Relaxed structures from a DFT study of the reaction Si-N + NH3 → Si-NH2 + H-N of one molecule with one Si-N bond in amorphous SiBCN with 8% H (modelled as Si28B24N54C8H10)

They can include metastable forms, forms that only their symmetry keeps from distorting, and reference structures, such as a clean host or a free molecule. Many lattices were held, and may come from another functional. Learned potentials proposed many of the starting structures, and made any amorphous part.

A cell of the film after the reaction (24 B, 8 C, 13 H, 55 N and 28 Si atoms), relaxed in r2SCAN+rVV10:
128
Lattice="11.104 -0.0794 -0.009 -0.0814 11.1302 0.3757 -0.0096 0.3697 10.8631" pbc="T T T"
Si 5.928 3.851 0.346
N 5.662 5.5 0.382
C 2.477 7.607 0.401
N 9.004 8.942 0.602
N 3.884 10.19 0.634
N 10.83 3.338 0.734
N 2.281 4.816 0.834
B 8.101 7.789 0.788
N 10.91 10.302 1.127
B 2.179 6.208 1.206
H 5.564 5.838 1.346
Si 5.729 8.325 1.328
B 9.429 10.142 1.301
C 2.149 1.76 1.371
Si 3.961 2.304 1.443
Si 1.339 3.448 1.458
B 4.83 10.817 1.543
Si 2.928 9.02 1.599
Si 10.678 6.484 1.709
N 8.925 0.004 1.811
N 5.998 3.273 1.946
B 9.943 3.628 1.867
N 7.134 7.474 1.862
N 4.595 0.815 1.954
C 5.995 9.977 2.021
N 9.505 4.994 2.081
N 1.238 6.413 2.323
B 0.452 9.941 2.335
C 4.267 8.182 2.525
N 1.891 10.033 2.591
Si 2.072 0.548 2.805
N 3.828 3.381 2.845
B 5.001 4.196 2.776
N 9.884 7.449 2.793
Si 7.353 10.694 2.943
N 9.874 2.622 3.042
B 6.905 2.747 2.964
B 8.41 5.023 3.136
N 5.236 5.451 3.214
B 5.005 9.392 3.18
Si 10.013 0.05 3.269
B 0.121 2.278 3.286
N 1.101 3.373 3.312
N 0.438 0.94 3.426
B 9.569 8.724 3.367
N 7.769 3.767 3.533
N 10.644 9.631 3.468
C 6.736 1.182 3.612
Si 7.302 7.422 3.632
Si 4.881 0.647 3.671
B 1.456 6.511 3.748
Si 4.408 6.792 3.744
B 9.796 6.486 3.875
C 8.153 9.019 3.941
Si 2.74 2.918 4.045
N 3.137 1.186 4.122
N 8.391 6.106 4.121
Si 9.059 3.072 4.525
C 0.094 6.177 4.521
N 2.768 6.516 4.501
N 4.841 10.07 4.472
N 5.835 7.542 4.572
B 7.806 1.085 4.75
Si 0.578 4.389 4.89
H 5.92 4.077 4.997
N 8.848 11.22 5.005
B 8.122 9.929 5.161
N 2.241 3.891 5.385
N 8.089 2.164 5.643
N 10.25 3.668 5.622
Si 5.646 8.926 5.571
H 11.017 8.977 5.849
N 5.908 3.598 5.905
Si 2.741 5.464 5.917
N 7.085 9.737 6.134
B 7.27 3.161 6.313
Si 11.021 6.671 6.282
H 1.449 10.549 6.476
N 4.254 5.385 6.71
N -0.051 8.415 6.651
N 1.197 5.703 6.846
H 8.749 6.469 6.797
B 5.037 4.116 6.897
N 4.838 8.263 6.904
H 7.068 10.238 7.018
N 9.633 6.033 7.053
Si 9.635 4.329 7.186
N 7.959 3.891 7.391
N 1.27 10.48 7.471
H 1.459 0.249 7.552
H 4.473 8.95 7.568
Si 4.861 6.713 7.675
H 4.732 1.053 8.021
B 0.97 4.983 8.129
Si 0.492 9.1 8.143
N 5.333 3.591 8.235
H 2.883 9.765 8.246
N 10.868 4.113 8.441
N 6.317 6.192 8.523
Si 6.793 4.475 8.569
B 2.347 6.733 8.807
N 4.363 1.358 8.922
N 3.713 7.088 8.888
N 2.081 5.318 8.974
N 1.254 7.754 8.959
N 3.509 9.818 9.053
B 4.676 2.719 9.225
N 10.747 9.701 9.541
H 9.419 1.443 9.569
N 10.432 1.524 9.652
H 8.595 7.463 9.691
N 1.829 0.61 9.934
Si 11.06 3.127 9.891
N 1.661 3.064 10.029
Si 3.845 8.397 9.984
Si 3.345 11.197 10.008
N 7.266 3.953 10.14
Si 6.378 6.911 10.133
Si 2.775 4.382 10.214
B 1.128 7.852 10.417
Si 0.126 11.256 10.367
H 8.101 4.413 10.516
N 8.019 7.262 10.507
N 5.491 8.377 10.496
C 4.352 3.416 10.607
B 10.188 8.863 10.658
B 1.915 1.834 10.755
N 10.893 7.646 11.03

A cell of the film after the reaction (24 B, 8 C, 13 H, 55 N and 28 Si atoms), relaxed in r2SCAN+rVV10:
128
Lattice="10.8446 0.0363 -0.2325 0.0377 11.1321 0.0623 -0.2344 0.0622 10.9848" pbc="T T T"
N 4.64 4.052 0.04
N 6.254 0.41 0.068
N 8.064 6.82 0.142
H 8.668 0.907 0.152
Si 3.463 2.803 0.267
B 2.235 7.232 0.252
N 4.087 1.238 0.417
N 8.298 1.779 0.527
C 7.376 4.044 0.517
N 3.661 7.66 0.481
H 0.253 7.76 0.706
H 9.978 2.699 0.762
B 5.849 4.544 0.823
N 0.133 2.869 0.91
N 1.212 8.067 0.871
C 1.206 11.116 0.931
B 6.269 8.986 1.276
Si 5.265 0.328 1.464
Si 1.034 1.609 1.674
N 5.779 5.694 1.721
Si 7.316 6.657 1.657
N 5.134 9.76 1.748
N 2.568 2.72 1.885
H 2.023 3.6 1.885
Si 1.259 9.525 1.885
B 8.126 4.236 1.976
Si 3.959 8.499 2.062
Si 7.774 1.603 2.176
N 7.014 8.239 2.263
N 8.276 5.579 2.533
N 8.635 0.211 2.56
N 6.133 1.147 2.654
N 2.714 9.382 2.78
H 8.104 10.528 2.835
N 8.405 3.106 2.867
H 2.715 5.231 3.149
N 0.031 9.633 3.083
Si 10.169 0.072 3.228
N 0.325 1.458 3.248
Si 4.925 5.707 3.217
N 3.562 4.685 3.304
N 4.403 7.344 3.336
Si 3.353 3.013 3.612
B 6.775 8.296 3.7
Si 7.724 5.735 4.136
Si 5.405 0.838 4.237
B 2.878 9.961 4.16
B 0.679 2.263 4.405
N 6.1 5.087 4.403
C 3.716 0.073 4.491
N 4.785 2.533 4.456
N 7.478 7.367 4.507
N 5.763 8.996 4.495
Si 8.82 3.283 4.583
B 4.681 8.061 4.598
N 2.08 2.568 4.69
Si 0.126 9.215 4.799
H 10.484 6.967 4.95
N 8.965 4.981 4.997
C 10.055 10.831 5.045
N 10.455 2.692 5.198
N 10.155 7.891 5.21
N 7.357 2.792 5.328
Si 5.841 3.636 5.305
C 1.879 9.077 5.256
N 6.782 11.076 5.274
H 7.065 7.393 5.439
B 6.132 9.815 5.615
Si 2.823 1.241 5.708
H 2.66 4.015 5.674
N 4.011 7.855 5.835
Si 8.455 10.802 5.838
B 2.56 7.844 5.982
H 7.422 2.129 6.088
N 2.927 4.852 6.198
B 9.151 7.933 6.214
N 1.437 0.335 6.287
Si 10.603 0.941 6.321
B 8.983 5.295 6.401
B 2.07 10.123 6.377
N 8.525 9.203 6.603
N 5.132 3.781 6.932
B 1.887 5.557 6.916
N 8.798 6.642 6.916
N 8.886 0.88 6.966
N 5.94 9.367 7.037
Si -0.116 3.502 7.181
N 9.151 4.089 7.228
B 3.937 4.606 7.199
N 2.171 6.978 7.16
Si 4.388 8.749 7.276
N 3.137 9.93 7.324
H 5.738 0.579 7.514
C 3.444 1.767 7.481
B 4.941 2.412 7.45
N 6.083 1.533 7.623
N 0.937 4.772 7.746
N 0.336 2.065 7.877
Si 7.466 9.271 7.902
Si 7.73 1.258 8.211
B 8.234 6.616 8.236
B 3.236 6.754 8.181
Si 3.319 0.081 8.309
B 8.396 4.009 8.453
Si 1.88 2.03 8.596
C 3.539 5.25 8.644
N 4.09 7.816 8.671
N 8.009 5.329 8.903
N 7.759 7.861 8.855
N 7.534 10.708 8.916
N 8.031 2.76 9.177
N 1.935 0.418 9.311
Si 1.899 4.825 9.295
N 4.65 10.948 9.376
N 2.07 3.168 9.928
B 4.473 5.048 9.885
Si 6.199 10.415 9.946
N 5.526 6.026 10.046
B 7.364 7.906 10.238
Si 7.163 5.524 10.336
Si 4.741 7.602 10.251
B 4.733 0.714 10.421
B 1.441 0.145 10.539
N 1.502 6.065 10.497
B 7.684 2.867 10.636
H 0.498 6.008 10.696
C 6.167 8.764 10.707
H 0.105 3.042 10.905

A cell of the film with the gas or its products, at a minimum along the reaction's path (24 B, 8 C, 13 H, 55 N and 28 Si atoms), relaxed in r2SCAN+rVV10:
128
Lattice="10.8707 -0.2289 -0.0519 -0.2231 10.5665 0.1916 -0.0563 0.1841 11.2328" pbc="T T T"
H 7.18 0.215 0.05
H 8.929 4.333 0.059
H 1.65 7.96 0.322
N 0.001 0.257 0.412
Si 5.017 7.173 0.431
H 0.061 7.571 0.463
N 2.278 1.113 0.605
N 3.315 4.395 0.605
H 2.568 3.72 0.707
Si 8.518 2.197 0.777
N 9.235 3.746 0.836
B 0.892 1.266 0.96
N 6.709 7.43 0.971
N 8.74 8.951 1.06
B 9.405 10.276 1.177
Si 5.713 3.068 1.511
N 7.002 2.021 1.649
N 3.877 6.897 1.623
N 9.033 0.807 1.684
N 4.211 10.21 1.685
Si 3.306 0.908 1.954
N 0.624 2.185 2.015
Si 3.946 5.195 2.025
B 9.341 4.343 2.158
Si 7.117 6.031 2.2
Si 7.602 8.515 2.322
C 5.809 4.692 2.445
N 4.363 2.259 2.487
N 8.717 5.553 2.533
Si 7.664 0.897 2.736
N 6.784 9.875 2.884
B 0.515 3.23 3.004
B 0.668 1.165 3.108
Si 5.083 9.739 3.112
N 10.082 3.611 3.166
Si 3.246 7.242 3.171
N 2.838 5.476 3.348
H 0.941 7.588 3.314
C 2.091 0.569 3.401
N 1.811 8.101 3.476
C 7.39 7.264 3.61
N 4.576 8.249 3.777
N 10.515 0.966 4.061
B 8.546 6.169 4.087
N 5.23 0.295 4.185
N 7.939 1.85 4.17
Si 4.782 1.909 4.182
B 2.352 1.934 4.301
Si 9.54 2.441 4.277
C 1.518 3.229 4.269
B 2.52 4.467 4.423
Si 6.256 4.578 4.409
Si 1.62 9.482 4.468
Si 5.87 7.476 4.615
N 9.784 6.694 4.833
N 5.252 5.91 4.867
N 7.856 5.06 4.961
H 10.43 5.91 4.961
N -0.003 9.555 5.12
B 0.141 0.397 5.246
N 3.427 1.851 5.276
C 5.797 2.968 5.266
H 5.075 10.396 5.285
B 7.132 2.092 5.386
N 3.3 4.578 5.607
B 0.691 2.63 5.662
B 4.07 5.828 5.653
N 10.204 2.904 5.817
Si 10.213 7.977 5.909
N 2.572 9.46 5.907
N 6.128 8.142 6.236
Si 2.873 0.54 6.27
C 1.01 1.19 6.378
B 7.976 5.213 6.432
Si 4.336 3.534 6.488
N 7.788 1.523 6.556
B 7.526 7.777 6.588
C 3.734 6.843 6.745
N 8.695 8.635 6.697
N 0.727 7.616 6.914
Si 2.423 8.087 7
Si 9.131 2.61 7.09
B 5.073 7.583 7.058
N 7.678 6.454 7.19
N 8.161 4.034 7.297
N 5.257 4.756 7.434
H 0.566 6.707 7.352
N 3.977 0.299 7.581
B 7.24 1.211 7.851
N 3.58 2.855 7.93
Si 0.381 0.814 8.138
Si 6.648 4.05 8.143
B 4.319 5.81 8.066
Si 8.634 9.323 8.314
Si 4.595 1.597 8.532
N 9.961 1.804 8.458
N 5.227 7.224 8.531
N 8.03 0.221 8.585
C 6.313 2.233 8.613
N 2.981 8.679 8.608
N 10.235 9.681 8.704
B 2.782 10.138 8.671
Si 7.011 6.735 8.788
B 2.974 3.759 8.905
N 1.867 0.387 9.034
N 3.418 5.13 9.191
B 4.194 8.185 9.241
H -0.033 9.215 9.201
B 8.803 1.306 9.264
N 6.989 5.169 9.5
N 7.828 8.143 9.465
N 2.078 3.048 9.776
N 4.221 0.964 10.127
B 6.753 2.504 10.097
Si 2.538 1.43 10.202
N 8.112 2.049 10.356
H 1.544 3.588 10.448
H 0.878 7.276 10.387
B 6.025 4.849 10.522
B 3.76 5.174 10.606
N 4.471 8.609 10.6
N 5.052 5.844 10.937
N 5.947 3.47 10.974
N 0.721 8.052 11.031
Si 7.467 8.779 11.056
N 6.403 10.142 11.155
Si 4.704 10.235 11.244
H 0.168 10.267 11.289

A cell of the film with the gas or its products, at a minimum along the reaction's path (24 B, 8 C, 13 H, 55 N and 28 Si atoms), relaxed in r2SCAN+rVV10:
128
Lattice="10.8707 -0.2289 -0.0519 -0.2231 10.5665 0.1916 -0.0563 0.1841 11.2328" pbc="T T T"
H 8.867 4.307 0.071
H 7.137 0.125 0.214
Si 4.75 9.887 0.173
N 10.84 0.086 0.393
Si 5.008 7.062 0.439
N 2.287 1.255 0.68
N 3.248 4.307 0.654
Si 8.451 2.163 0.784
H 2.548 3.581 0.758
H 2.022 9.242 0.847
N 9.145 3.718 0.857
B 0.881 1.335 0.993
N 6.697 7.344 0.982
N 8.727 8.928 1.096
B 9.381 10.28 1.201
Si 5.656 3.026 1.536
N 3.857 6.847 1.634
N 8.97 0.786 1.702
N 6.936 1.967 1.658
N 4.179 10.197 1.778
Si 3.254 0.919 2.015
N 0.543 2.212 2.048
Si 3.888 5.143 2.044
B 9.274 4.322 2.173
Si 7.073 5.998 2.222
Si 7.592 8.488 2.368
N 4.335 2.228 2.542
C 5.765 4.651 2.462
N 8.669 5.534 2.554
Si 7.614 0.869 2.76
N 6.751 9.836 2.941
B 0.444 3.244 3.035
B 0.582 1.165 3.108
N 10.009 3.61 3.196
Si 3.205 7.212 3.174
H 0.908 7.603 3.237
Si 5.054 9.704 3.202
C 2.008 0.565 3.428
N 2.78 5.461 3.359
N 1.776 8.098 3.456
C 7.343 7.228 3.641
N 4.53 8.205 3.814
N 10.415 0.941 4.042
B 8.499 6.126 4.104
N 7.866 1.834 4.185
Si 4.743 1.872 4.218
N 5.19 0.256 4.269
B 2.274 1.929 4.309
Si 9.462 2.428 4.283
C 1.44 3.227 4.287
B 2.451 4.451 4.428
Si 6.21 4.529 4.419
Si 1.545 9.462 4.469
Si 5.825 7.424 4.644
N 5.206 5.858 4.88
N 9.735 6.648 4.854
N 7.806 5.015 4.977
H 10.387 5.869 4.976
N -0.083 9.521 5.108
B 0.057 0.374 5.209
N 3.363 1.845 5.263
C 5.745 2.933 5.293
B 7.066 2.047 5.41
H 5.005 10.377 5.382
B 0.614 2.62 5.648
N 3.245 4.535 5.597
B 4.023 5.771 5.658
N 10.124 2.877 5.823
Si 10.148 7.943 5.911
N 2.494 9.428 5.916
Si 2.796 0.539 6.251
C 0.929 1.176 6.31
N 6.067 8.063 6.275
B 7.918 5.154 6.448
Si 4.26 3.479 6.468
N 7.717 1.454 6.569
B 7.467 7.706 6.617
N 8.628 8.575 6.712
C 3.671 6.758 6.766
N 0.666 7.601 6.942
Si 2.378 8.019 6.977
Si 9.059 2.553 7.094
B 5.018 7.479 7.089
N 7.63 6.386 7.222
N 8.081 3.966 7.301
H 0.492 6.701 7.397
N 4.019 0.236 7.479
N 5.176 4.675 7.452
B 7.171 1.146 7.866
N 3.48 2.761 7.857
Si 0.317 0.786 8.054
B 4.215 5.67 8.101
Si 6.577 3.982 8.154
Si 8.558 9.276 8.324
N 9.895 1.751 8.447
B 2.736 10.036 8.447
Si 4.525 1.576 8.453
N 7.959 0.165 8.615
C 6.237 2.17 8.63
N 5.179 7.117 8.556
N 2.997 8.607 8.582
N 1.853 0.298 8.72
N 10.163 9.659 8.688
Si 6.963 6.657 8.819
H -0.054 9.115 8.841
B 2.873 3.536 8.948
N 3.326 4.94 9.235
B 4.198 8.092 9.248
B 8.747 1.257 9.274
N 6.928 5.083 9.52
N 7.772 8.085 9.488
H 4.011 10.397 9.642
N 2.076 2.693 9.789
N 4.199 0.681 10.039
B 6.686 2.427 10.112
Si 2.371 0.853 10.297
N 8.054 2.002 10.362
H 1.61 3.202 10.533
B 5.948 4.753 10.527
H 1.856 8.913 10.495
B 3.68 5.047 10.636
N 4.522 8.51 10.604
N 4.979 5.74 10.944
N 5.857 3.373 10.983
Si 7.455 8.709 11.097
N 1.923 9.717 11.108
N 6.38 10.067 11.255
H 0.2 10.313 11.381

A cell of the film with the gas or its products, at a minimum along the reaction's path (24 B, 8 C, 13 H, 55 N and 28 Si atoms), relaxed in r2SCAN+rVV10:
128
Lattice="11.104 -0.0794 -0.009 -0.0814 11.1302 0.3757 -0.0096 0.3697 10.8631" pbc="T T T"
Si 5.922 3.822 0.421
C 2.446 7.536 0.424
N 5.671 5.491 0.49
N 9.076 8.991 0.522
N 3.849 10.163 0.543
B 8.093 7.895 0.665
N 10.751 3.312 0.764
N 2.228 4.797 0.785
N 10.929 10.347 1.139
B 2.165 6.167 1.247
Si 5.656 8.378 1.244
B 9.458 10.187 1.274
C 2.128 1.743 1.388
Si 3.898 2.279 1.439
Si 1.29 3.418 1.434
H 5.726 5.821 1.456
B 4.803 10.796 1.503
Si 2.89 9.015 1.56
N 7.133 7.555 1.736
N 8.939 0.055 1.776
Si 10.664 6.471 1.783
N 4.606 0.815 1.905
B 9.934 3.633 1.945
N 6.082 3.359 2.034
C 5.973 9.972 2.014
N 9.529 5.013 2.179
B 0.468 9.986 2.342
N 1.233 6.383 2.384
C 4.202 8.167 2.437
N 1.904 10.05 2.591
Si 2.069 0.559 2.837
N 3.847 3.442 2.786
B 5.047 4.224 2.839
N 9.895 7.519 2.801
Si 7.349 10.74 2.88
B 6.954 2.799 3.039
N 9.884 2.639 3.134
N 1.12 3.418 3.238
B 8.427 5.081 3.213
Si 10.024 0.131 3.267
B 0.161 2.341 3.342
B 5.11 9.182 3.304
N 5.288 5.453 3.416
B 9.604 8.811 3.352
N 0.459 0.989 3.478
Si 7.356 7.57 3.462
N 10.665 9.709 3.473
Si 4.868 0.67 3.63
C 6.757 1.216 3.631
N 7.795 3.835 3.657
Si 4.356 6.817 3.654
B 1.453 6.568 3.799
C 8.177 9.118 3.872
Si 2.711 2.976 3.962
B 9.79 6.635 3.953
N 3.159 1.257 4.077
N 8.363 6.241 4.104
N 5.785 7.93 4.235
N 2.802 6.534 4.522
N 4.774 10.139 4.482
N 8.95 0.12 4.64
Si 9.098 3.142 4.607
C 0.1 6.391 4.641
B 7.84 1.114 4.769
H 5.929 3.848 5.043
B 8.136 9.974 5.125
Si 0.605 4.617 5.197
N 2.259 3.887 5.347
H 6.361 6.137 5.312
Si 5.605 9.084 5.56
N 8.165 2.173 5.696
N 10.205 3.877 5.705
Si 2.869 5.402 5.882
N 5.944 3.443 5.983
H 0.692 9.229 6.142
N 7.118 9.734 6.123
H 7.241 7.22 6.204
N 6.609 6.417 6.263
B 7.33 3.126 6.393
Si 0.131 6.951 6.442
H 7.236 5.68 6.591
N 4.301 5.253 6.729
N 1.217 5.561 6.769
N 4.833 8.262 6.831
B 5.055 3.984 6.949
N 0.695 8.551 6.907
H 7.129 10.233 7.011
N 9.755 6.269 7.14
Si 9.642 4.51 7.26
H 4.043 8.749 7.252
N 7.98 3.978 7.449
Si 5.086 6.657 7.513
H 4.605 1.024 7.911
H 9.505 6.723 8.019
B 1.044 4.865 8.11
N 5.368 3.456 8.287
N 10.872 4.147 8.487
Si 1.185 8.961 8.549
Si 6.778 4.393 8.687
N 6.27 6.065 8.693
N 3.769 7.044 8.736
N 2.267 5.08 8.823
B 2.489 6.505 8.803
N 4.282 1.234 8.857
N 2.814 9.649 9.003
N 1.264 7.317 9.099
B 4.667 2.581 9.242
H 8.376 7.703 9.527
N 11.025 9.62 9.582
H 9.363 1.417 9.669
N 10.379 1.499 9.651
N 1.788 0.658 9.943
Si 11.001 3.11 9.924
Si 3.705 8.313 9.892
Si 3.182 11.091 9.917
N 1.59 3.059 10.095
N 7.264 3.854 10.239
Si 2.789 4.295 10.221
Si 6.291 6.902 10.181
N 7.934 7.4 10.393
N 5.364 8.384 10.413
Si 0.131 11.258 10.374
B 1.109 7.575 10.516
C 4.362 3.345 10.627
H 8.106 4.3 10.614
B 10.294 8.827 10.657
B 1.884 1.826 10.785
N 10.859 7.554 11.078

A cell of the film with the gas or its products, at a minimum along the reaction's path (24 B, 8 C, 13 H, 55 N and 28 Si atoms), relaxed in r2SCAN+rVV10:
128
Lattice="11.104 -0.0794 -0.009 -0.0814 11.1302 0.3757 -0.0096 0.3697 10.8631" pbc="T T T"
Si 5.931 3.8 0.424
C 2.462 7.534 0.431
N 5.642 5.463 0.512
N 9.083 8.951 0.522
N 3.869 10.159 0.535
B 8.117 7.841 0.684
N 10.759 3.335 0.767
N 2.262 4.798 0.801
N 10.935 10.323 1.142
B 2.184 6.175 1.247
Si 5.687 8.376 1.256
B 9.463 10.147 1.275
C 2.133 1.749 1.43
Si 1.302 3.423 1.419
Si 3.928 2.24 1.467
H 5.727 5.797 1.474
B 4.83 10.778 1.507
Si 2.905 9.018 1.552
N 8.951 0.008 1.783
Si 10.659 6.462 1.782
N 7.149 7.531 1.764
B 9.927 3.628 1.943
N 4.572 0.755 1.959
N 6.071 3.327 2.044
C 6.018 9.976 1.972
N 9.518 5.003 2.197
B 0.481 9.961 2.342
N 1.234 6.375 2.372
C 4.211 8.165 2.42
N 1.917 10.041 2.586
N 3.842 3.406 2.803
N 9.877 7.484 2.824
Si 2.103 0.538 2.851
B 5.035 4.187 2.861
Si 7.359 10.707 2.9
B 6.955 2.759 3.044
N 9.883 2.618 3.106
Si 10.043 0.089 3.25
B 8.423 5.054 3.245
B 0.148 2.303 3.328
N 1.101 3.422 3.324
N 0.471 0.966 3.446
B 9.61 8.78 3.39
B 5.119 9.136 3.361
N 5.256 5.401 3.486
Si 7.366 7.549 3.492
N 10.687 9.668 3.477
C 6.776 1.192 3.632
Si 4.365 6.813 3.622
Si 4.901 0.579 3.677
N 7.798 3.8 3.664
B 1.459 6.576 3.782
C 8.19 9.097 3.936
Si 2.748 2.936 4.013
B 9.798 6.59 3.967
N 3.167 1.22 4.128
N 8.364 6.205 4.167
N 5.775 7.894 4.187
N 2.799 6.561 4.51
N 4.875 10.064 4.532
N 9.003 0.135 4.626
Si 9.108 3.088 4.601
C 0.13 6.345 4.628
B 7.857 1.085 4.771
Si 0.607 4.484 4.928
H 6.045 3.894 5.037
B 8.167 10.005 5.174
N 2.291 3.914 5.367
H 4.936 5.503 5.613
N 8.181 2.143 5.712
N 10.267 3.799 5.658
Si 5.772 8.893 5.671
Si 2.771 5.472 5.891
H 7.033 6.514 5.854
N 6.008 3.481 5.975
H 0.687 9.237 6.153
N 7.15 9.889 6.161
B 7.387 3.127 6.404
Si 0.168 6.927 6.443
N 4.451 5.373 6.536
N 6.644 7.234 6.472
H 8.982 6.592 6.632
B 5.123 3.992 6.934
N 1.296 5.665 6.854
N 4.672 8.41 6.877
N 0.704 8.545 6.903
H 7.088 10.518 6.957
N 9.793 6.225 7.13
H 7.382 7.462 7.138
H 3.828 8.913 7.125
Si 9.704 4.484 7.232
N 8.028 3.975 7.444
Si 5.14 6.872 7.563
H 4.577 1.028 7.879
B 1.106 4.88 8.116
N 5.34 3.506 8.271
N 10.937 4.144 8.465
Si 1.187 8.94 8.552
Si 6.803 4.43 8.659
N 6.256 6.068 8.708
N 4.281 1.242 8.832
N 2.359 5.044 8.816
B 2.521 6.49 8.806
N 3.792 7.043 8.757
N 2.806 9.648 9.023
N 1.292 7.296 9.114
B 4.669 2.582 9.227
H 8.507 7.433 9.598
N -0.065 9.691 9.599
H 9.385 1.425 9.679
N 10.403 1.505 9.663
Si 11.022 3.12 9.917
Si 3.724 8.323 9.906
Si 3.189 11.093 9.918
N 1.803 0.669 9.969
N 1.603 3.076 10.158
N 7.261 3.858 10.218
Si 2.835 4.284 10.246
Si 6.308 6.869 10.216
N 7.965 7.3 10.45
N 5.391 8.36 10.428
Si 0.147 11.251 10.385
B 1.126 7.565 10.523
C 4.385 3.303 10.638
H 8.117 4.281 10.587
B 10.301 8.808 10.65
B 1.89 1.826 10.826
N 10.873 7.542 11.081

A cell of the film after the reaction (24 B, 8 C, 13 H, 55 N and 28 Si atoms), relaxed in r2SCAN+rVV10:
128
Lattice="11.104 -0.0794 -0.009 -0.0814 11.1302 0.3757 -0.0096 0.3697 10.8631" pbc="T T T"
Si 5.957 3.835 0.425
C 2.491 7.551 0.432
N 5.685 5.497 0.524
N 9.101 8.988 0.529
N 3.88 10.176 0.548
N 10.762 3.34 0.746
B 8.136 7.874 0.7
N 2.265 4.815 0.812
N 10.948 10.371 1.137
B 2.207 6.195 1.251
Si 5.7 8.387 1.266
B 9.477 10.19 1.273
C 2.149 1.777 1.421
Si 1.297 3.44 1.409
Si 3.946 2.292 1.466
H 5.767 5.821 1.49
B 4.829 10.804 1.516
Si 2.923 9.03 1.562
N 8.956 0.051 1.781
Si 10.689 6.491 1.78
N 7.166 7.563 1.779
N 4.594 0.804 1.94
B 9.934 3.644 1.922
N 6.059 3.34 2.042
C 6.004 9.99 2.014
N 9.554 5.023 2.184
B 0.491 10 2.336
N 1.266 6.405 2.377
C 4.227 8.184 2.439
N 1.928 10.066 2.584
Si 2.102 0.567 2.842
N 3.842 3.454 2.806
N 9.922 7.522 2.816
B 5.044 4.231 2.857
Si 7.371 10.738 2.896
B 6.955 2.795 3.043
N 9.874 2.629 3.092
B 8.45 5.087 3.224
Si 10.04 0.124 3.259
B 0.142 2.328 3.312
N 1.086 3.451 3.283
B 5.136 9.187 3.328
N 5.291 5.45 3.445
B 9.629 8.814 3.369
N 0.474 0.995 3.45
Si 7.385 7.569 3.518
N 10.695 9.711 3.47
C 6.774 1.22 3.637
N 7.803 3.837 3.639
Si 4.893 0.654 3.659
Si 4.395 6.842 3.654
B 1.49 6.598 3.785
C 8.21 9.123 3.905
Si 2.731 2.969 3.987
B 9.827 6.628 3.957
N 3.167 1.26 4.11
N 8.406 6.232 4.136
N 5.801 7.959 4.221
N 2.837 6.567 4.521
N 4.81 10.133 4.51
N 8.985 0.142 4.64
Si 9.101 3.124 4.584
C 0.157 6.376 4.623
B 7.856 1.116 4.776
Si 0.589 4.51 4.883
H 5.984 4.01 5.055
B 8.168 9.995 5.151
N 2.237 3.921 5.333
H 6.255 6.167 5.359
N 10.26 3.841 5.633
Si 5.666 9.061 5.596
N 8.179 2.181 5.698
Si 2.778 5.449 5.865
N 5.995 3.529 5.961
H 0.715 9.264 6.146
N 7.143 9.801 6.138
N 6.481 6.494 6.291
B 7.379 3.174 6.38
Si 0.187 6.951 6.441
H 7.246 5.91 6.593
H 8.966 6.756 6.847
N 4.805 8.316 6.849
N 4.176 5.15 6.901
N 1.316 5.695 6.863
N 0.723 8.575 6.899
B 5.115 3.943 6.962
H 7.152 10.299 7.024
N 9.816 6.266 7.135
Si 9.713 4.529 7.213
H 3.987 8.796 7.216
N 8.05 3.997 7.433
Si 5.213 6.735 7.499
H 3.586 4.985 7.772
H 4.662 1.012 7.933
B 1.1 4.926 8.119
N 5.448 3.428 8.285
N 10.942 4.172 8.452
Si 1.206 8.975 8.546
Si 6.85 4.422 8.676
N 6.301 6.069 8.735
N 3.819 7.064 8.739
B 2.53 6.55 8.826
N 4.316 1.242 8.865
N 2.338 5.097 8.864
N 2.837 9.668 9.017
N 1.307 7.344 9.123
B 4.717 2.579 9.252
H 9.403 1.443 9.603
N 10.42 1.526 9.629
H 8.524 7.485 9.607
N -0.048 9.723 9.596
Si 11.03 3.139 9.897
Si 3.756 8.333 9.895
Si 3.207 11.105 9.928
N 1.821 0.689 9.965
N 1.614 3.095 10.143
N 7.307 3.878 10.246
Si 6.339 6.901 10.22
Si 2.837 4.307 10.27
N 5.416 8.389 10.435
Si 0.162 11.28 10.375
N 7.993 7.336 10.464
B 1.148 7.605 10.531
C 4.402 3.347 10.633
H 8.137 4.346 10.624
B 10.319 8.843 10.653
B 1.907 1.848 10.817
N 10.897 7.581 11.087
